Relaxed structures: Fm-3m Al(111) on Fm-3m Co(111)

7 cells of Al(111) on 9 of Co(111), with [12-3] along [10-1]; the film is strained by −0.2% and −0.2% in the plane and +0.3% along its normal. The learned potential PET-MAD placed the film on the substrate, for up to three pairs of terminations. DFT then relaxed up to 6 Å on each side of the interface, with the rest of the substrate held and the rest of the film rigid, and the same atoms of each slab alone.

The strained slab of Fm-3m Al(111) alone (Al42), relaxed in r2SCAN+rVV10:
42
Lattice="7.4294 0 0 -3.7147 6.4341 0 0 0 25.6" pbc="T T F"
Al 5.156 0.906 6.992
Al 0.38 1.825 6.992
Al 3.033 2.745 6.992
Al -1.743 3.664 6.992
Al 0.911 4.583 6.992
Al 3.564 5.502 6.992
Al -1.212 6.421 6.992
Al 6.728 0.604 9.326
Al 1.952 1.523 9.326
Al 4.605 2.442 9.326
Al -0.171 3.362 9.326
Al 2.482 4.281 9.326
Al -2.294 5.2 9.326
Al 0.36 6.119 9.326
Al 0.888 0.304 11.649
Al 3.541 1.223 11.649
Al -1.235 2.142 11.649
Al 1.419 3.061 11.649
Al 4.072 3.98 11.649
Al -0.704 4.9 11.649
Al 1.949 5.819 11.649
Al 5.133 0.917 13.952
Al 0.357 1.836 13.952
Al 3.01 2.755 13.952
Al -1.765 3.674 13.952
Al 0.888 4.593 13.952
Al 3.541 5.512 13.952
Al -1.235 6.431 13.952
Al 6.729 0.606 16.252
Al 1.953 1.525 16.252
Al 4.607 2.444 16.252
Al -0.169 3.363 16.252
Al 2.484 4.282 16.252
Al -2.292 5.201 16.252
Al 0.361 6.12 16.252
Al 0.89 0.293 18.573
Al 3.544 1.212 18.573
Al 6.197 2.131 18.573
Al 1.421 3.05 18.573
Al 4.075 3.969 18.573
Al -0.702 4.888 18.573
Al 1.952 5.808 18.573
